Relaxed structures from a DFT study of Nb on Ir's site at the 1/2⟨110⟩ 60° dislocation in Ir (Fm-3m)

They can include metastable forms and reference structures, such as a clean host or a free molecule. Learned potentials proposed many of the starting structures, and made any amorphous part.

The defect in the dipole's cell (Ir629Nb), relaxed in PBEsol with the first 426 atoms held:
630
Lattice="41.2196 0 -0.6772 1.2199 26.5685 0.7014 0 0 8.1259" pbc="T T T"
Ir 32.51 5.323 -0.163
Ir 27.737 5.492 -0.171
Ir 22.82 5.698 -0.175
Ir 40.429 3.069 -0.131
Ir 37.247 5.254 -0.142
Ir 34.148 7.5 -0.118
Ir 38.822 7.468 -0.115
Ir 29.502 7.641 -0.119
Ir 24.94 7.872 -0.109
Ir 20.484 8.04 -0.073
Ir 35.735 9.694 -0.085
Ir 40.367 9.702 -0.11
Ir 31.114 9.81 -0.072
Ir 26.536 10.019 -0.053
Ir 16.011 7.983 0.024
Ir 21.998 10.23 -0.01
Ir 23.564 12.403 0.025
Ir 17.475 10.246 0.074
Ir 19.005 12.484 0.07
Ir 15.953 14.682 0.139
Ir 20.551 14.695 0.09
Ir 22.118 16.889 0.12
Ir 12.946 10.178 0.213
Ir 14.444 12.432 0.158
Ir 11.351 14.57 0.23
Ir 11.497 7.925 0.259
Ir 9.859 12.287 0.304
Ir 8.376 9.992 0.387
Ir 5.27 12.09 0.448
Ir 6.76 14.384 0.36
Ir 3.665 16.476 0.445
Ir 2.274 7.549 0.544
Ir 6.922 7.704 0.468
Ir 3.773 9.811 0.503
Ir 2.172 14.21 0.516
Ir 2.463 0.949 0.604
Ir 3.997 3.19 0.607
Ir 0.762 5.301 0.563
Ir 5.506 5.436 0.586
Ir 0.671 11.952 0.553
Ir 7.292 1.122 0.678
Ir 8.803 3.365 0.669
Ir 10.305 5.602 0.677
Ir 12.145 1.304 0.775
Ir 17.028 1.386 0.948
Ir 13.699 3.519 0.879
Ir 21.9 1.357 1.022
Ir 18.641 3.585 1.041
Ir 23.597 3.489 1.104
Ir 15.245 5.711 1.092
Ir 38.034 3.048 1.187
Ir 34.88 5.274 1.2
Ir 39.614 5.263 1.228
Ir 30.131 5.398 1.186
Ir 25.317 5.599 1.183
Ir 20.22 5.746 1.175
Ir 36.484 7.469 1.239
Ir 41.159 7.496 1.235
Ir 31.819 7.558 1.235
Ir 27.206 7.746 1.238
Ir 18.258 8.008 1.315
Ir 22.705 7.995 1.259
Ir 33.421 9.737 1.276
Ir 38.051 9.682 1.26
Ir 28.818 9.905 1.289
Ir 24.265 10.141 1.319
Ir 39.591 11.913 1.266
Ir 3.972 20.985 1.343
Ir 2.131 25.277 1.271
Ir 19.733 10.259 1.379
Ir 25.842 12.299 1.363
Ir 21.284 12.469 1.398
Ir 22.851 14.649 1.43
Ir 5.482 23.209 1.39
Ir 6.988 25.452 1.382
Ir 13.752 7.978 1.495
Ir 15.216 10.219 1.49
Ir 16.726 12.467 1.462
Ir 13.652 14.636 1.533
Ir 18.251 14.704 1.465
Ir 15.171 16.891 1.512
Ir 19.802 16.921 1.481
Ir 12.038 19.034 1.535
Ir 16.707 19.131 1.51
Ir 21.382 19.122 1.511
Ir 8.789 21.141 1.481
Ir 13.537 21.285 1.504
Ir 18.272 21.353 1.531
Ir 10.291 23.387 1.456
Ir 15.081 23.522 1.514
Ir 11.82 25.629 1.454
Ir 12.154 12.372 1.579
Ir 9.054 14.484 1.645
Ir 10.546 16.768 1.584
Ir 7.398 18.868 1.626
Ir 19.867 23.557 1.579
Ir 16.652 25.742 1.564
Ir 21.483 25.749 1.647
Ir 9.222 7.81 1.74
Ir 10.664 10.097 1.656
Ir 7.565 12.187 1.735
Ir 5.95 16.577 1.71
Ir 6.079 9.893 1.807
Ir 4.466 14.286 1.794
Ir 0.049 0.886 1.904
Ir 1.602 3.119 1.934
Ir 3.131 5.362 1.928
Ir 4.603 7.618 1.871
Ir 1.461 9.747 1.895
Ir 2.972 12.011 1.86
Ir 1.386 16.41 1.887
Ir 2.84 18.652 1.851
Ir 4.875 1.031 1.997
Ir 6.399 3.274 1.99
Ir 7.892 5.521 1.958
Ir 9.719 1.218 2.072
Ir 11.224 3.461 2.081
Ir 14.583 1.353 2.225
Ir 19.468 1.397 2.347
Ir 16.165 3.555 2.34
Ir 12.782 5.647 2.277
Ir 21.138 3.581 2.435
Ir 32.51 5.323 2.546
Ir 27.737 5.492 2.538
Ir 17.706 5.741 2.507
Ir 22.82 5.698 2.534
Ir 40.429 3.069 2.577
Ir 37.247 5.254 2.567
Ir 34.148 7.5 2.59
Ir 38.822 7.468 2.594
Ir 29.502 7.641 2.589
Ir 24.94 7.872 2.6
Ir 20.484 8.04 2.636
Ir 35.735 9.694 2.624
Ir 40.367 9.702 2.598
Ir 31.114 9.81 2.636
Ir 16.011 7.983 2.732
Ir 26.536 10.019 2.656
Ir 21.998 10.23 2.698
Ir 23.564 12.403 2.733
Ir 3.046 23.114 2.665
Ir 4.559 25.355 2.693
Ir 17.475 10.246 2.783
Ir 19.005 12.484 2.778
Ir 15.953 14.682 2.848
Ir 20.551 14.695 2.799
Ir 17.486 16.921 2.847
Ir 22.118 16.889 2.828
Ir 6.395 21.055 2.807
Ir 11.166 21.22 2.848
Ir 7.888 23.301 2.78
Ir 12.688 23.464 2.837
Ir 9.407 25.544 2.772
Ir 12.946 10.178 2.922
Ir 14.444 12.432 2.867
Ir 11.351 14.57 2.938
Ir 12.857 16.839 2.896
Ir 9.711 18.96 2.923
Ir 14.371 19.093 2.871
Ir 19.045 19.142 2.863
Ir 15.905 21.333 2.87
Ir 20.639 21.343 2.898
Ir 17.475 23.554 2.904
Ir 14.233 25.7 2.857
Ir 11.497 7.925 2.968
Ir 9.859 12.287 3.013
Ir 8.244 16.68 2.993
Ir 19.07 25.762 2.969
Ir 8.376 9.992 3.096
Ir 6.76 14.384 3.069
Ir 5.106 18.754 3.079
Ir 6.922 7.704 3.177
Ir 3.773 9.811 3.212
Ir 5.27 12.09 3.156
Ir 2.172 14.21 3.225
Ir 3.665 16.476 3.154
Ir 2.463 0.949 3.312
Ir 3.997 3.19 3.316
Ir 0.762 5.301 3.272
Ir 5.506 5.436 3.295
Ir 2.274 7.549 3.253
Ir 0.671 11.952 3.262
Ir 7.292 1.122 3.386
Ir 8.803 3.365 3.377
Ir 10.305 5.602 3.386
Ir 12.145 1.304 3.484
Ir 13.699 3.519 3.587
Ir 17.028 1.386 3.657
Ir 21.9 1.357 3.731
Ir 18.641 3.585 3.749
Ir 23.597 3.489 3.813
Ir 15.245 5.711 3.801
Ir 38.034 3.048 3.895
Ir 34.88 5.274 3.908
Ir 39.614 5.263 3.937
Ir 30.131 5.398 3.894
Ir 25.317 5.599 3.892
Ir 20.22 5.746 3.883
Ir 36.484 7.469 3.947
Ir 41.159 7.496 3.944
Ir 31.819 7.558 3.943
Ir 27.206 7.746 3.947
Ir 18.258 8.008 4.023
Ir 22.705 7.995 3.968
Ir 33.421 9.737 3.985
Ir 38.051 9.682 3.968
Ir 28.818 9.905 3.998
Ir 24.265 10.141 4.028
Ir 39.591 11.913 3.974
Ir 2.131 25.277 3.98
Ir 19.733 10.259 4.088
Ir 25.842 12.299 4.071
Ir 21.284 12.469 4.106
Ir 22.851 14.649 4.139
Ir 3.972 20.985 4.051
Ir 5.482 23.209 4.098
Ir 6.988 25.452 4.091
Ir 13.752 7.978 4.203
Ir 15.216 10.219 4.199
Ir 16.726 12.467 4.17
Ir 13.652 14.636 4.241
Ir 18.251 14.704 4.174
Ir 15.171 16.891 4.221
Ir 19.802 16.921 4.19
Ir 12.038 19.034 4.244
Ir 16.707 19.132 4.218
Ir 21.382 19.122 4.219
Ir 8.789 21.141 4.19
Ir 13.537 21.285 4.213
Ir 18.272 21.353 4.239
Ir 10.291 23.387 4.164
Ir 15.081 23.522 4.222
Ir 11.82 25.629 4.163
Ir 12.154 12.372 4.288
Ir 10.546 16.768 4.292
Ir 7.398 18.868 4.335
Ir 19.867 23.557 4.287
Ir 16.652 25.742 4.273
Ir 9.222 7.81 4.449
Ir 10.664 10.097 4.365
Ir 7.565 12.187 4.444
Ir 9.054 14.484 4.353
Ir 5.95 16.577 4.419
Ir 21.483 25.749 4.355
Ir 6.079 9.893 4.516
Ir 4.466 14.286 4.503
Ir 0.049 0.886 4.613
Ir 1.602 3.119 4.642
Ir 3.131 5.362 4.637
Ir 4.603 7.618 4.579
Ir 1.461 9.747 4.604
Ir 2.972 12.011 4.569
Ir 1.386 16.41 4.595
Ir 2.84 18.652 4.56
Ir 4.875 1.031 4.705
Ir 6.399 3.274 4.699
Ir 7.892 5.521 4.667
Ir 9.719 1.218 4.78
Ir 11.224 3.461 4.79
Ir 14.583 1.353 4.933
Ir 16.165 3.555 5.048
Ir 12.782 5.647 4.985
Ir 19.468 1.397 5.056
Ir 21.138 3.581 5.144
Ir 27.737 5.492 5.246
Ir 17.706 5.741 5.216
Ir 22.82 5.698 5.243
Ir 40.429 3.069 5.286
Ir 32.51 5.323 5.254
Ir 37.247 5.254 5.275
Ir 34.148 7.5 5.299
Ir 38.822 7.468 5.302
Ir 29.502 7.641 5.298
Ir 24.94 7.872 5.308
Ir 20.484 8.04 5.344
Ir 35.735 9.694 5.333
Ir 40.367 9.702 5.307
Ir 31.114 9.81 5.345
Ir 16.011 7.983 5.441
Ir 26.536 10.019 5.365
Ir 21.998 10.23 5.407
Ir 23.564 12.403 5.442
Ir 3.046 23.114 5.374
Ir 4.559 25.355 5.402
Ir 17.475 10.246 5.492
Ir 19.005 12.484 5.487
Ir 20.551 14.695 5.508
Ir 22.118 16.889 5.537
Ir 6.395 21.055 5.516
Ir 7.888 23.301 5.489
Ir 12.688 23.464 5.546
Ir 9.407 25.544 5.481
Ir 12.946 10.178 5.63
Ir 14.444 12.432 5.576
Ir 11.351 14.57 5.647
Ir 15.953 14.682 5.556
Ir 12.857 16.839 5.605
Ir 17.486 16.921 5.556
Ir 9.711 18.96 5.631
Ir 14.371 19.093 5.58
Ir 19.045 19.142 5.572
Ir 11.166 21.22 5.557
Ir 15.905 21.333 5.579
Ir 20.639 21.343 5.607
Ir 17.475 23.554 5.613
Ir 14.233 25.7 5.565
Ir 11.497 7.925 5.676
Ir 9.859 12.287 5.722
Ir 8.244 16.68 5.702
Ir 19.07 25.762 5.678
Ir 8.376 9.992 5.804
Ir 6.76 14.384 5.778
Ir 5.106 18.754 5.788
Ir 6.922 7.704 5.885
Ir 3.773 9.811 5.921
Ir 5.27 12.09 5.865
Ir 2.172 14.21 5.933
Ir 3.665 16.476 5.862
Ir 2.463 0.949 6.021
Ir 3.997 3.19 6.024
Ir 0.762 5.301 5.981
Ir 5.506 5.436 6.003
Ir 2.274 7.549 5.961
Ir 0.671 11.952 5.971
Ir 7.292 1.122 6.095
Ir 8.803 3.365 6.086
Ir 10.305 5.602 6.094
Ir 12.145 1.304 6.192
Ir 13.699 3.519 6.296
Ir 17.028 1.386 6.366
Ir 21.9 1.357 6.439
Ir 23.597 3.489 6.521
Ir 18.641 3.585 6.458
Ir 15.245 5.711 6.509
Ir 38.034 3.048 6.604
Ir 34.88 5.274 6.617
Ir 39.614 5.263 6.645
Ir 30.131 5.398 6.603
Ir 25.317 5.599 6.6
Ir 20.22 5.746 6.592
Ir 36.484 7.469 6.656
Ir 41.159 7.496 6.652
Ir 31.819 7.558 6.652
Ir 27.206 7.746 6.655
Ir 18.258 8.008 6.732
Ir 22.705 7.995 6.677
Ir 33.421 9.737 6.694
Ir 38.051 9.682 6.677
Ir 28.818 9.905 6.707
Ir 24.265 10.141 6.737
Ir 39.591 11.913 6.683
Ir 2.131 25.277 6.689
Ir 19.733 10.259 6.796
Ir 25.842 12.299 6.78
Ir 21.284 12.469 6.815
Ir 22.851 14.649 6.848
Ir 3.972 20.985 6.76
Ir 5.482 23.209 6.807
Ir 6.988 25.452 6.799
Ir 13.752 7.978 6.912
Ir 15.216 10.219 6.908
Ir 16.726 12.467 6.879
Ir 18.251 14.704 6.882
Ir 15.171 16.891 6.929
Ir 19.802 16.921 6.899
Ir 16.707 19.132 6.927
Ir 21.382 19.122 6.928
Ir 8.789 21.141 6.899
Ir 13.537 21.285 6.922
Ir 18.272 21.353 6.948
Ir 10.291 23.387 6.873
Ir 15.081 23.522 6.931
Ir 11.82 25.629 6.871
Ir 12.154 12.372 6.997
Ir 13.652 14.636 6.95
Ir 10.546 16.768 7.001
Ir 7.398 18.868 7.043
Ir 12.038 19.034 6.952
Ir 19.867 23.557 6.996
Ir 16.652 25.742 6.982
Ir 10.664 10.097 7.074
Ir 9.054 14.484 7.062
Ir 5.95 16.577 7.128
Ir 21.483 25.749 7.064
Ir 9.222 7.81 7.158
Ir 6.079 9.893 7.224
Ir 7.565 12.187 7.153
Ir 4.466 14.286 7.211
Ir 0.049 0.886 7.322
Ir 3.131 5.362 7.346
Ir 4.603 7.618 7.288
Ir 1.461 9.747 7.313
Ir 2.972 12.011 7.277
Ir 1.386 16.41 7.304
Ir 2.84 18.652 7.269
Ir 4.875 1.031 7.414
Ir 1.602 3.119 7.351
Ir 6.399 3.274 7.407
Ir 7.892 5.521 7.376
Ir 9.719 1.218 7.489
Ir 11.224 3.461 7.498
Ir 14.583 1.353 7.642
Ir 12.782 5.647 7.694
Ir 19.468 1.397 7.765
Ir 16.165 3.555 7.757
Ir 21.138 3.581 7.852
Ir 17.706 5.741 7.925
Ir 3.046 23.114 8.083
Ir 4.559 25.355 8.11
Ir 6.395 21.055 8.225
Ir 7.888 23.301 8.198
Ir 9.407 25.544 8.19
Ir 12.857 16.839 8.313
Ir 17.486 16.921 8.265
Ir 9.711 18.96 8.34
Ir 14.371 19.093 8.289
Ir 19.045 19.142 8.28
Ir 11.166 21.22 8.266
Ir 15.905 21.333 8.287
Ir 20.639 21.343 8.316
Ir 12.688 23.464 8.254
Ir 17.475 23.554 8.321
Ir 14.233 25.7 8.274
Ir 8.244 16.68 8.411
Ir 19.07 25.762 8.387
Ir 5.106 18.754 8.497
Ir 34.021 0.875 -0.258
Ir 29.192 1.041 -0.293
Ir 24.336 1.26 -0.314
Ir 38.854 0.858 -0.189
Ir 35.644 3.059 -0.192
Ir 30.856 3.17 -0.223
Ir 26.029 3.374 -0.239
Ir 37.292 11.903 -0.064
Ir 38.822 14.136 -0.055
Ir 40.338 16.379 -0.077
Ir 41.802 18.627 -0.056
Ir 32.692 11.98 -0.033
Ir 28.116 12.178 -0.007
Ir 34.266 14.15 -0.002
Ir 29.704 14.34 0.036
Ir 35.816 16.362 0.023
Ir 25.144 14.569 0.064
Ir 31.28 16.493 0.078
Ir 26.724 16.74 0.107
Ir 37.292 18.597 0.093
Ir 32.837 18.609 0.163
Ir 28.34 18.903 0.158
Ir 23.713 19.073 0.158
Ir 35.256 20.886 0.23
Ir 30.189 21.046 0.207
Ir 25.38 21.24 0.204
Ir 40.25 20.883 0.274
Ir 36.844 23.021 0.344
Ir 31.907 23.149 0.283
Ir 27.062 23.377 0.268
Ir 28.739 25.493 0.339
Ir 23.893 25.695 0.314
Ir 38.474 25.219 0.434
Ir 33.602 25.278 0.365
Ir 41.787 23.075 0.467
Ir 36.433 0.848 1.123
Ir 31.612 0.943 1.075
Ir 26.765 1.15 1.052
Ir 33.252 3.099 1.145
Ir 28.449 3.262 1.124
Ir 34.993 11.923 1.309
Ir 30.399 12.068 1.334
Ir 36.544 14.128 1.332
Ir 41.103 14.16 1.254
Ir 38.079 16.36 1.334
Ir 31.982 14.227 1.374
Ir 27.428 14.465 1.404
Ir 33.56 16.365 1.418
Ir 29.011 16.63 1.449
Ir 39.543 18.617 1.392
Ir 24.425 16.826 1.468
Ir 35.07 18.574 1.475
Ir 30.613 18.783 1.507
Ir 26.032 18.998 1.511
Ir 32.656 20.921 1.538
Ir 37.822 20.864 1.595
Ir 27.745 21.151 1.574
Ir 23.008 21.306 1.555
Ir 29.481 23.266 1.632
Ir 24.653 23.469 1.613
Ir 34.345 23.045 1.662
Ir 39.338 23.05 1.747
Ir 36.031 25.217 1.747
Ir 31.155 25.399 1.717
Ir 26.311 25.604 1.681
Ir 40.916 25.246 1.847
Ir 34.021 0.874 2.45
Ir 29.193 1.038 2.418
Ir 24.336 1.26 2.395
Ir 1.481 20.935 2.424
Ir 38.852 0.857 2.519
Ir 35.643 3.058 2.516
Ir 30.855 3.171 2.486
Ir 26.027 3.374 2.469
Ir 37.293 11.904 2.644
Ir 40.338 16.379 2.633
Ir 32.692 11.977 2.676
Ir 28.117 12.18 2.701
Ir 34.266 14.149 2.71
Ir 38.823 14.135 2.654
Ir 29.706 14.346 2.744
Ir 35.824 16.357 2.735
Ir 41.803 18.624 2.652
Ir 25.144 14.569 2.772
Ir 31.284 16.503 2.788
Ir 26.725 16.739 2.815
Ir 37.3 18.593 2.801
Ir 32.854 18.639 2.852
Ir 28.336 18.904 2.866
Ir 23.712 19.072 2.867
Ir 35.266 20.873 2.926
Ir 30.18 21.043 2.92
Ir 25.381 21.241 2.915
Ir 40.261 20.884 2.985
Ir 31.9 23.149 2.993
Ir 27.057 23.382 2.978
Ir 22.258 23.531 2.953
Ir 28.732 25.496 3.048
Ir 23.894 25.695 3.022
Ir 36.851 23.02 3.054
Ir 38.472 25.219 3.139
Ir 33.597 25.275 3.074
Ir 41.79 23.079 3.176
Ir 36.434 0.849 3.83
Ir 31.612 0.942 3.786
Ir 26.765 1.15 3.763
Ir 28.449 3.263 3.83
Ir 33.253 3.098 3.853
Ir 34.993 11.924 4.016
Ir 30.399 12.068 4.042
Ir 36.544 14.127 4.043
Ir 41.103 14.161 3.963
Ir 38.079 16.36 4.046
Ir 31.982 14.228 4.083
Ir 27.429 14.465 4.113
Ir 33.56 16.37 4.106
Ir 39.543 18.619 4.107
Ir 29.01 16.63 4.16
Ir 24.425 16.826 4.177
Ir 35.072 18.575 4.185
Ir 30.611 18.782 4.216
Ir 26.031 18.998 4.223
Ir 32.661 20.929 4.304
Ir 37.825 20.861 4.287
Ir 27.745 21.149 4.264
Ir 23.008 21.306 4.261
Ir 29.479 23.264 4.337
Ir 24.652 23.469 4.323
Ir 34.348 23.049 4.366
Ir 31.153 25.397 4.408
Ir 26.311 25.604 4.392
Ir 39.334 23.051 4.454
Ir 36.03 25.22 4.457
Ir 40.916 25.246 4.556
Ir 29.192 1.04 5.129
Ir 24.336 1.26 5.104
Ir 1.481 20.935 5.131
Ir 34.02 0.875 5.157
Ir 38.854 0.859 5.228
Ir 35.644 3.059 5.225
Ir 30.855 3.17 5.195
Ir 26.029 3.373 5.178
Ir 40.338 16.379 5.343
Ir 37.292 11.903 5.353
Ir 32.692 11.98 5.385
Ir 28.116 12.178 5.409
Ir 34.265 14.15 5.421
Ir 38.822 14.136 5.363
Ir 35.816 16.361 5.447
Ir 41.803 18.626 5.362
Ir 29.704 14.342 5.452
Ir 25.144 14.569 5.481
Ir 31.281 16.493 5.496
Ir 26.724 16.739 5.524
Ir 32.839 18.602 5.527
Ir 37.293 18.602 5.514
Ir 28.341 18.904 5.576
Ir 23.713 19.073 5.576
Ir 35.257 20.892 5.627
Ir 30.185 21.046 5.632
Ir 25.379 21.241 5.626
Ir 40.248 20.884 5.691
Ir 31.909 23.144 5.714
Ir 27.06 23.377 5.687
Ir 22.258 23.529 5.662
Ir 23.894 25.695 5.731
Ir 36.849 23.027 5.76
Ir 38.477 25.221 5.846
Ir 33.602 25.278 5.785
Ir 28.738 25.493 5.756
Ir 41.783 23.075 5.885
Ir 31.611 0.939 6.493
Ir 36.437 0.85 6.539
Ir 26.768 1.148 6.471
Ir 28.448 3.265 6.54
Ir 33.252 3.098 6.562
Ir 34.993 11.923 6.726
Ir 41.103 14.16 6.671
Ir 30.399 12.07 6.751
Ir 36.544 14.126 6.75
Ir 31.982 14.235 6.792
Ir 27.428 14.462 6.822
Ir 33.551 16.4 6.829
Ir 38.078 16.361 6.753
Ir 39.542 18.622 6.815
Ir 29.004 16.615 6.866
Ir 24.426 16.827 6.885
Ir 35.056 18.604 6.895
Ir 30.619 18.783 6.923
Ir 26.038 19.001 6.93
Nb 32.725 20.901 6.981
Ir 37.772 20.866 7.004
Ir 27.781 21.151 6.982
Ir 23.006 21.306 6.971
Ir 29.485 23.268 7.047
Ir 24.653 23.468 7.031
Ir 34.358 23.05 7.079
Ir 31.168 25.382 7.124
Ir 26.311 25.604 7.1
Ir 39.319 23.043 7.161
Ir 36.07 25.25 7.171
Ir 40.91 25.243 7.264
Ir 1.483 20.936 7.84
Ir 22.258 23.529 8.371
